Relaxed structures: amorphous Co68P22Mo10

A learned potential made each cell by melting and quenching, and DFT then relaxed it at 0 K.

A cell of the glass, with its volume free (68 Co, 10 Mo and 22 P atoms), relaxed in r2SCAN:
100
Lattice="10.4271 0 0 0 10.4271 0 0 0 10.4271" pbc="T T T"
P 0.532 3.018 0.127
Co 1.234 0.942 0.321
P 4.007 3.419 0.333
Co 4.415 5.574 0.281
Mo 7.147 6.568 0.568
P 2.57 6.91 0.61
Co 6.172 3.853 0.713
Co 7.037 9.221 0.724
Co 2.394 9.155 0.752
Co 8.633 2.961 0.877
Co 8.9 0.454 1.061
Co 3.771 1.103 1.119
P 9.419 6.162 1.292
Co 6.578 1.363 1.382
P 0.358 9.61 1.42
Co 2.267 2.921 1.58
Co 9.088 8.248 1.825
Co 0.19 4.416 1.878
Co 0.071 1.986 2.202
Co 2.651 5.429 2.329
Co 3.923 7.739 2.265
P 6.068 8.109 2.297
Co 5.568 5.92 2.426
Co 1.126 7.547 2.441
P 3.806 9.867 2.433
Mo 7.791 4.52 2.596
Mo 4.625 3.601 2.709
Co 1.816 0.257 2.752
Co 8.314 1.82 3.079
Co 7.368 9.899 3.064
Co 5.127 0.915 3.433
Co 9.566 6.21 3.401
Co 9.847 10.258 3.393
P 1.558 3.665 3.496
P 6.5 2.752 3.804
Co 7.372 7.29 3.848
Co 3.094 2.102 4.017
P 2.738 7.065 3.99
P 9.578 8.225 4.034
Co 9.839 3.856 4.245
Co 0.753 1.75 4.433
Co 3.493 9.112 4.392
Co 1.083 5.694 4.485
Co 6.195 4.987 4.617
Co 4.851 6.987 4.691
Mo 3.41 4.688 4.826
Co 1.144 8.471 4.904
Mo 5.833 9.196 4.927
P 9.125 1.145 5.02
P 8.316 5.42 5.042
P 2.17 0.266 5.059
Co 6.867 1.012 5.167
Co 8.361 9.408 5.336
Co 7.982 3.141 5.598
Co 4.241 0.658 5.808
Mo 5.082 3.072 5.806
Co 9.675 7.159 6.02
Co 0.249 10.352 6.219
P 1.288 4.627 6.387
Mo 2.626 6.933 6.419
Mo 7.006 7.151 6.435
Co 2.394 2.492 6.457
Co 10.294 2.472 6.461
Co 4.895 5.602 6.654
Co 9.545 4.864 6.802
Co 2.653 9.577 6.904
P 6.914 9.852 7.03
Co 7.026 4.672 7.072
Co 4.734 8.08 7.135
Co 8.652 0.87 7.162
P 0.718 8.363 7.312
Co 6.48 1.878 7.536
P 4.15 1.788 7.715
Co 9.052 8.968 7.705
Co 2.926 4.566 7.802
Co 8.593 3.123 8.005
Co 1.134 0.977 8.099
Co 0.819 6.122 8.138
Co 5.044 10.207 8.142
Co 0.736 3.515 8.318
Co 8.548 6.656 8.412
Co 5.147 3.935 8.513
P 3.817 6.348 8.56
Co 6.002 6.276 8.708
Co 6.779 8.452 8.721
Co 2.366 8.097 8.857
Co 2.73 2.507 9.232
Co 2.973 0.031 9.279
Co 7.483 0.319 9.284
Co 9.647 1.539 9.35
Co 7.432 4.643 9.39
Co 0.22 9.579 9.513
Co 5.193 1.876 9.689
P 7.285 2.464 9.686
Mo 9.735 4.936 9.767
P 8.685 8.491 9.878
Mo 4.683 8.07 10.121
Co 2.014 4.823 10.238
Co 0.449 7.29 10.383
P 5.348 10.314 10.389

A cell of the glass, with its volume free (68 Co, 10 Mo and 22 P atoms), relaxed in r2SCAN:
100
Lattice="10.4455 0 0 0 10.4455 0 0 0 10.4455" pbc="T T T"
Co 4.881 8.755 0.171
Co 8.56 2.515 0.285
Co 1.512 7.93 0.323
Co 1.076 5.56 0.577
Co 9.697 8.922 0.644
P 4.485 0.418 0.875
Co 4.865 2.636 0.886
Co 5.207 5.095 0.932
Mo 2.315 1.428 0.977
Co 2.997 4.18 1.207
Co 7.465 6.29 1.226
P 8.151 0.039 1.274
Co 10.212 0.857 1.477
Co 0.551 3.214 1.468
Co 3.27 6.758 1.513
P 1.18 9.677 1.526
P 5.565 7.312 1.599
Co 7.095 3.96 1.722
Co 9.357 4.829 1.653
Co 3.295 9.306 1.934
Co 6.713 1.677 2.245
Co 10.22 7.008 2.158
Co 8.174 8.151 2.352
Mo 6.047 9.635 2.458
Co 8.871 2.493 2.663
Co 1.484 5.317 2.841
Co 4.143 1.232 2.934
Co 5.14 3.523 3.021
Co 2.356 2.993 3.067
Co 1.618 8.03 3.185
Co 1.873 0.346 3.343
Co 6.086 5.764 3.258
Co 8.647 10.413 3.406
Co 3.739 5.368 3.537
Co 4.472 7.746 3.49
P 10.439 1.29 3.639
Co 8.593 5.975 3.6
Co 7.478 3.708 4.041
Co 10.398 3.753 3.966
Co 9.629 8.209 4.253
P 3.094 9.268 4.439
Co 5.932 1.703 4.518
Co 6.992 7.92 4.502
Co 0.266 6.147 4.612
P 3.824 2.808 4.704
P 6.982 10.194 4.739
Co 2.596 6.929 5.012
Co 2.062 4.486 5.122
Co 1.389 2.133 5.187
P 7.107 5.775 5.247
Co 3.395 0.777 5.404
Co 5.036 6.555 5.45
Mo 8.974 1.69 5.461
Co 5.107 9.183 5.484
Co 5.467 4.085 5.551
Mo 0.721 10.099 5.571
Co 9.076 4.465 5.809
Co 8.63 9.462 6.054
P 7.136 2.867 6.248
Co 8.836 6.885 6.232
Co 0.687 7.749 6.371
Co 6.615 0.676 6.677
P 0.883 5.427 6.733
Co 2.958 9.139 6.755
Mo 3.185 3.089 7.024
Co 0.319 3.181 6.974
Co 6.804 7.864 7.09
P 4.528 0.855 7.195
Co 3.046 5.932 7.189
P 4.575 7.705 7.201
Co 7.109 5.024 7.337
P 4.911 4.829 7.518
Mo 1.86 0.897 7.63
P 9.932 1.001 7.578
Co 5.758 2.78 7.908
Co 8.482 2.888 8.115
Co 9.568 5.212 8.079
P 7.47 9.879 8.155
P 1.49 8.842 8.304
Co 5.236 9.536 8.307
Mo 9.503 8.509 8.373
P 7.944 6.641 8.633
Co 1.506 4.43 8.727
Co 1.039 6.736 8.701
Co 3.345 7.764 8.974
Co 4.137 1.45 9.234
Mo 5.576 6.526 9.307
Co 0.233 2.211 9.398
P 2.36 2.614 9.398
Co 4.1 4.041 9.391
Co 8.95 0.406 9.498
Co 7.847 4.781 9.848
Co 3.01 9.904 9.781
Co 0.73 10.286 9.817
P 6.417 3.189 9.927
P 2.941 5.864 9.88
P 10.026 4.21 9.986
Mo 6.474 0.758 10.11
Mo 7.347 8.53 10.202
Co 9.528 6.673 10.289

A cell of the glass, with its volume free (68 Co, 10 Mo and 22 P atoms), relaxed in r2SCAN:
100
Lattice="10.4487 0 0 0 10.4487 0 0 0 10.4487" pbc="T T T"
Mo 7.156 8.032 0.434
P 10.043 5.58 0.583
P 3.433 2.975 0.672
Co 1.202 3.86 0.684
Co 6.368 0.114 0.816
Mo 10.297 8.132 0.833
P 8.543 10.034 0.932
Co 1.846 1.469 1.008
P 10.14 2.297 1.003
P 1.604 9.765 0.952
Co 5.759 5.557 1.119
Co 1.626 6.24 1.216
P 3.784 6.627 1.213
Co 4.943 8.444 1.375
Co 3.894 0.147 1.552
Co 5.523 3.076 1.562
Co 8.192 6.271 1.641
Mo 7.937 1.917 1.971
Co 3.441 4.653 2.059
Co 10.198 0.389 2.323
Co 9.584 4.11 2.253
P 7.302 4.389 2.281
Co 2.616 8.305 2.284
P 6.448 9.364 2.61
Co 8.544 8.681 2.701
P 1.356 4.617 2.798
Co 3.485 2.254 2.903
Co 2.21 0.193 3.113
Co 0.99 2.429 3.136
Mo 10.082 6.584 3.108
Co 5.607 0.983 3.202
Co 4.425 6.669 3.521
P 4.726 4.043 3.644
Co 4.458 9.211 3.58
Co 2.121 6.446 3.725
Co 6.761 7.211 3.655
Mo 0.571 8.892 3.706
Co 6.675 3.195 3.914
Co 9.326 2.39 4.134
Co 8.116 5.181 4.2
P 7.472 1.3 4.52
Co 0.138 4.476 4.557
Co 9.19 10.36 4.573
Co 2.757 4.171 4.717
Co 6.861 9.629 4.729
P 3.027 1.132 4.897
Mo 8.92 7.914 5.069
Mo 2.689 8.627 5.149
Co 0.901 0.769 5.21
Co 4.648 2.499 5.344
Co 5.509 4.955 5.463
Co 0.757 6.889 5.52
Co 5.242 7.741 5.555
Co 4.639 10.335 5.611
P 0.333 2.786 5.88
Co 7.987 3.46 6.009
Co 3.261 6.315 5.991
Co 7.182 6.534 6.024
P 9.376 5.587 6.08
Co 0.258 9.314 6.351
Co 6.638 1.18 6.499
Co 9.223 1.451 6.489
Co 2.325 2.372 6.582
Co 1.272 4.838 6.664
P 6.169 9.409 6.85
Co 8.333 9.625 6.943
Co 2.512 10.249 6.976
P 5.966 3.238 7.068
Mo 3.689 4.166 7.391
Co 1.815 7.722 7.404
Co 5.316 6.21 7.55
Co 9.653 7.393 7.558
Mo 4.335 1.286 7.766
Co 7.374 4.983 7.76
Co 0.811 0.994 7.948
Co 4.266 8.853 7.883
Co 9.62 4.68 8.152
Co 7.024 7.768 8.187
Co 7.814 2.481 8.343
P 3.32 6.538 8.339
P 9.065 0.675 8.509
P 1.349 4.19 8.726
Co 0.696 9.133 8.731
Co 6.558 0.018 8.775
Co 2.578 2.47 9.158
Co 5.555 3.835 9.247
Co 0.82 6.421 9.238
Co 10.256 2.668 9.282
Co 8.807 9.029 9.269
Co 2.666 0.016 9.443
Co 8.748 6.507 9.544
P 6.58 5.917 9.578
Co 4.844 7.209 9.776
Co 3.09 5.034 9.932
P 4.787 9.574 9.926
Co 4.665 1.495 10.12
Co 2.519 8.032 10.099
P 6.724 2.028 10.204
Co 10.314 0.331 10.294
Mo 8.062 4.029 10.433

A cell of the glass, with its volume free (68 Co, 10 Mo and 22 P atoms), relaxed in r2SCAN:
100
Lattice="10.447 0 0 0 10.447 0 0 0 10.447" pbc="T T T"
Co 9.638 4.875 0.033
P 6.617 9.005 0.05
Co 0.567 8.75 0.219
Co 8.009 0.318 0.26
Co 2.564 2.333 0.267
Co 8.808 2.545 0.27
Co 2.657 7.524 0.411
Co 1.85 4.826 0.543
P 6.501 5.523 0.615
Co 4.093 5.699 0.66
Mo 0.358 0.768 0.899
Co 4.636 9.319 0.891
Co 5.402 3.639 0.959
Co 8.246 6.561 1.478
Co 5.965 7.407 1.49
Mo 4.676 1.218 1.574
Co 0.344 6.497 1.581
Co 9.143 8.907 1.641
Co 7.863 4.172 1.72
Co 2.432 9.485 1.924
Co 7.069 1.94 1.965
P 2.313 1.199 2.118
Co 10.237 3.575 2.05
P 3.959 7.763 2.243
Co 6.828 9.823 2.203
Co 8.994 0.755 2.539
Mo 3.153 3.583 2.472
Co 2.568 6.091 2.557
P 0.747 8.383 2.708
Co 4.974 5.242 2.902
P 7.388 7.807 3.089
Co 4.535 9.854 3.359
P 1.128 4.611 3.51
Mo 9.168 5.541 3.471
Co 5.472 2.855 3.638
Co 0.442 2.166 3.714
Co 1.032 10.345 3.69
P 6.934 4.546 3.837
P 6.695 0.985 3.855
Co 8.313 2.784 3.901
Co 3.241 1.482 4.011
Co 5.264 7.34 4.032
Co 9.302 8.613 4.021
Co 2.825 8.119 4.133
Co 0.789 6.766 4.186
Co 6.695 9.409 4.674
Co 9.373 0.51 4.787
Mo 3.084 5.752 4.944
Co 2.142 3.303 5.043
Co 7.271 6.952 5.167
P 4.264 3.02 5.44
Co 5.433 4.88 5.404
P 4.651 8.968 5.415
Co 5.092 0.859 5.471
Co 2.869 10.154 5.459
Co 8.213 4.727 5.656
Mo 0.734 8.75 5.722
Co 0.999 1.059 5.791
Mo 0.259 4.767 5.881
Co 9.487 6.935 5.862
Co 7.493 1.238 5.975
Co 9.503 2.552 6.004
Co 8.427 9.25 6.204
Co 3.246 7.908 6.769
Co 3.147 1.737 6.869
P 1.174 2.872 7.013
P 4.567 6.168 7.041
Co 1.295 6.499 7.046
Co 5.883 8.201 7.041
Co 3.212 4.317 7.058
P 7.704 3.408 7.25
P 6.305 0.099 7.346
Co 9.671 0.501 7.312
Co 6.718 5.677 7.332
P 7.908 7.496 7.43
Co 5.403 3.172 7.561
Co 1.747 10.011 7.592
Co 4.172 10.032 7.564
Mo 9.269 5.596 8.076
Mo 10.11 8.342 8.1
Co 9.623 3.129 8.44
Co 7.583 1.599 8.486
Co 1.311 4.33 8.64
Co 7.697 9.443 8.598
Co 3.081 6.118 8.724
Co 1.176 1.566 8.753
P 2.163 8.211 8.753
P 3.817 1.683 8.934
Co 5.369 5.408 9.146
Co 4.644 8.056 9.245
Co 7.341 4.048 9.414
P 9.782 10.362 9.406
Co 5.558 0.321 9.461
Co 3.682 3.919 9.494
Co 0.865 6.491 9.5
Co 7.252 7.071 9.55
Mo 2.779 10.245 10.031
P 6.509 2.07 10.331
P 9.416 7.174 10.271
P 0.504 3.04 10.362
